Relaxed structures: Fm-3m CaO(100) on Cmc21 SrBi2Ta2O9(100)

5 cells of CaO(100) on 2 of SrBi2Ta2O9(100), with [031] along [01-1]; the film is strained by +3.2% and +3.0% in the plane and −1.2% along its normal. The learned potential PET-MAD placed the film on the substrate, for up to three pairs of terminations. DFT then relaxed up to 6 Å on each side of the interface, with the rest of the substrate held and the rest of the film rigid, and the same atoms of each slab alone.

The interface (16 Bi, 40 Ca, 112 O, 8 Sr and 16 Ta atoms), relaxed in r2SCAN+rVV10:
192
Lattice="5.518 5.5331 0 -5.518 5.5331 0 0 0 57.6" pbc="T T F"
O -1.363 5.213 7.013
O 4.155 5.213 7.013
O -4.125 5.875 7.013
O 1.393 5.875 7.013
Bi -0.221 0.95 8.123
Bi -2.981 4.596 8.111
Bi 2.537 4.596 8.111
Bi -0.221 6.483 8.123
O 0.115 4.758 9.424
O -2.646 6.312 9.424
O 2.872 6.312 9.424
O 0.115 10.291 9.424
O -1.224 2.709 11.163
O 1.533 2.82 11.169
Ta 0.074 4.178 11.224
Ta -2.684 6.886 11.225
Ta 2.834 6.886 11.225
O -1.224 8.242 11.163
O 1.533 8.353 11.169
Ta 0.074 9.712 11.224
O -1.313 5.49 11.684
O 4.205 5.49 11.684
O -4.073 5.575 11.683
O 1.445 5.575 11.683
Sr 0.033 1.392 13.301
O 0.132 3.922 13.301
Sr -2.725 4.141 13.301
Sr 2.792 4.141 13.301
Sr 0.034 6.925 13.301
O -2.627 7.144 13.301
O 2.891 7.144 13.301
O 0.132 9.455 13.301
O -1.349 5.449 15.014
O 4.169 5.449 15.014
O -4.108 5.617 15.014
O 1.41 5.617 15.014
O -1.154 2.648 15.402
O 1.605 2.885 15.402
Ta 0.073 4.16 15.402
Ta -2.685 6.906 15.402
Ta 2.832 6.906 15.402
O -1.154 8.182 15.402
O 1.605 8.418 15.402
Ta 0.073 9.693 15.402
O 0.152 4.501 17.251
O -2.607 6.566 17.251
O 2.911 6.565 17.251
O 0.152 10.034 17.251
Bi -0.213 1.216 18.245
Bi -2.972 4.317 18.245
Bi 2.546 4.317 18.245
Bi -0.213 6.749 18.245
O -1.463 2.712 19.457
O 1.296 2.821 19.457
O -1.463 5.478 19.522
O 4.055 5.479 19.522
O -4.222 5.588 19.522
O 1.296 5.588 19.522
O -1.463 8.245 19.457
O 1.296 8.354 19.457
Bi -0.213 3.983 20.733
Bi -2.972 7.083 20.733
Bi 2.546 7.083 20.733
Bi -0.213 9.516 20.733
O 0.152 1.734 21.728
O -2.607 3.799 21.728
O 2.911 3.799 21.728
O 0.152 7.267 21.728
Ta 0.074 1.393 23.576
Ta -2.685 4.14 23.576
Ta 2.833 4.14 23.576
O -1.154 5.415 23.577
O 4.364 5.415 23.577
O -3.913 5.651 23.577
O 1.605 5.651 23.577
Ta 0.073 6.926 23.576
O -1.349 2.682 23.965
O 1.41 2.851 23.965
O -1.349 8.215 23.965
O 1.41 8.384 23.965
O 0.132 1.156 25.678
Sr 0.033 4.158 25.678
O -2.627 4.377 25.678
O 2.891 4.378 25.678
O 0.132 6.689 25.678
Sr -2.725 6.908 25.678
Sr 2.792 6.908 25.678
Sr 0.034 9.691 25.678
O -1.318 8.243 27.302
O -1.331 2.716 27.376
O 1.428 2.838 27.407
O 1.432 8.347 27.43
Ta 2.876 4.138 27.72
O -1.202 5.446 27.662
O -3.969 5.633 27.743
Ta 0.079 1.398 27.779
Ta -2.672 4.157 27.761
O 4.317 5.476 27.759
O 1.564 5.581 27.82
Ta 0.086 6.928 27.8
O 0.062 1.832 29.65
O 3.068 3.661 29.574
O -2.634 3.978 29.623
O -0.208 7.106 29.616
Bi 0.245 3.795 30.484
Bi -2.26 7.367 30.677
Bi 2.199 8.779 31.536
Bi 4.491 4.889 31.713
O 1.731 3.096 31.791
O -4.437 5.033 31.786
O -0.867 8.375 31.915
O -1.308 3.774 31.956
O 4.35 4.801 33.874
O -3.377 3.395 34.008
Ca 2.032 3.427 34.007
Ca -0.093 7.722 34.04
Ca -1.08 4.546 34.084
Ca -4.337 5.803 34.055
O 1.065 5.688 34.162
O -2.224 6.73 34.184
Ca 3.289 6.879 34.221
O -0.043 2.291 34.296
Ca -3.376 3.493 36.438
O 2.206 3.485 36.439
Ca 4.381 4.566 36.436
O -4.456 5.629 36.44
O -0.054 7.932 36.409
Ca -0.022 2.362 36.495
O -1.154 4.556 36.463
Ca 1.068 5.654 36.453
Ca -2.237 6.787 36.453
O 3.259 6.773 36.462
O -0.039 2.357 38.804
O -3.35 3.463 38.804
Ca 2.168 3.463 38.804
Ca -1.142 4.57 38.804
O 4.375 4.57 38.804
Ca -4.453 5.677 38.804
O 1.065 5.677 38.804
O -2.246 6.783 38.804
Ca 3.272 6.783 38.804
Ca -0.039 7.89 38.804
Ca -0.039 2.357 41.171
Ca -3.35 3.463 41.171
O 2.168 3.463 41.171
O -1.142 4.57 41.171
Ca 4.375 4.57 41.171
O -4.453 5.677 41.171
Ca 1.065 5.677 41.171
Ca -2.246 6.783 41.171
O 3.272 6.783 41.171
O -0.039 7.89 41.171
O -0.039 2.357 43.538
O -3.35 3.463 43.538
Ca 2.168 3.463 43.538
Ca -1.142 4.57 43.538
O 4.375 4.57 43.538
Ca -4.453 5.677 43.538
O 1.065 5.677 43.538
O -2.246 6.783 43.538
Ca 3.272 6.783 43.538
Ca -0.039 7.89 43.538
Ca -0.039 2.357 45.905
Ca -3.35 3.463 45.905
O 2.168 3.463 45.905
O -1.142 4.57 45.905
Ca 4.375 4.57 45.905
O -4.453 5.677 45.905
Ca 1.065 5.677 45.905
Ca -2.246 6.783 45.905
O 3.272 6.783 45.905
O -0.039 7.89 45.905
O -0.042 2.357 48.261
O -3.353 3.463 48.261
Ca 2.17 3.465 48.267
Ca -1.141 4.572 48.267
O 4.372 4.57 48.261
Ca -4.452 5.679 48.267
O 1.061 5.676 48.261
O -2.249 6.783 48.261
Ca 3.273 6.785 48.267
Ca -0.038 7.892 48.267
Ca -0.04 2.357 50.589
Ca -3.351 3.464 50.589
O 2.167 3.461 50.567
O -1.144 4.567 50.567
Ca 4.374 4.571 50.589
O -4.455 5.674 50.567
Ca 1.063 5.677 50.589
Ca -2.247 6.784 50.589
O 3.271 6.781 50.567
O -0.04 7.887 50.567

The strained slab of Fm-3m CaO(100) alone (40 Ca and 40 O atoms), relaxed in r2SCAN+rVV10:
80
Lattice="5.518 5.5331 0 -5.518 5.5331 0 0 0 30.24" pbc="T T F"
O -0.035 2.356 6.911
O -3.346 3.463 6.911
Ca 2.172 3.464 6.895
Ca -1.139 4.571 6.895
O 4.379 4.569 6.911
Ca -4.45 5.677 6.895
O 1.068 5.676 6.911
O -2.242 6.783 6.911
Ca 3.275 6.784 6.895
Ca -0.035 7.89 6.895
Ca -0.035 2.357 9.215
Ca -3.346 3.464 9.215
O 2.172 3.464 9.204
O -1.139 4.57 9.204
Ca 4.379 4.57 9.215
O -4.45 5.677 9.204
Ca 1.068 5.677 9.215
Ca -2.243 6.784 9.215
O 3.276 6.784 9.204
O -0.035 7.89 9.204
O -0.035 2.357 11.57
O -3.346 3.464 11.57
Ca 2.172 3.464 11.57
Ca -1.138 4.57 11.57
O 4.38 4.57 11.57
Ca -4.449 5.677 11.57
O 1.069 5.677 11.57
O -2.242 6.784 11.57
Ca 3.276 6.784 11.57
Ca -0.035 7.89 11.57
Ca -0.035 2.357 13.937
Ca -3.346 3.464 13.937
O 2.172 3.464 13.937
O -1.138 4.57 13.937
Ca 4.38 4.57 13.937
O -4.449 5.677 13.937
Ca 1.069 5.677 13.937
Ca -2.242 6.784 13.937
O 3.276 6.784 13.937
O -0.035 7.89 13.937
O -0.035 2.357 16.304
O -3.346 3.464 16.304
Ca 2.172 3.464 16.304
Ca -1.138 4.57 16.304
O 4.38 4.57 16.304
Ca -4.449 5.677 16.304
O 1.069 5.677 16.304
O -2.242 6.784 16.304
Ca 3.276 6.784 16.304
Ca -0.035 7.89 16.304
Ca -0.035 2.357 18.671
Ca -3.346 3.464 18.671
O 2.172 3.464 18.671
O -1.138 4.57 18.671
Ca 4.38 4.57 18.671
O -4.449 5.677 18.671
Ca 1.069 5.677 18.671
Ca -2.242 6.784 18.671
O 3.276 6.784 18.671
O -0.035 7.89 18.671
O -0.038 2.357 21.027
O -3.349 3.463 21.027
Ca 2.174 3.466 21.033
Ca -1.137 4.572 21.033
O 4.376 4.57 21.027
Ca -4.448 5.679 21.033
O 1.066 5.677 21.027
O -2.245 6.783 21.027
Ca 3.277 6.785 21.033
Ca -0.034 7.892 21.033
O 2.171 3.461 23.333
O -1.14 4.568 23.333
O -4.451 5.674 23.333
O 3.275 6.781 23.333
O -0.036 7.888 23.333
Ca -0.036 2.357 23.355
Ca -3.347 3.464 23.355
Ca 4.378 4.571 23.355
Ca 1.068 5.677 23.355
Ca -2.243 6.784 23.355
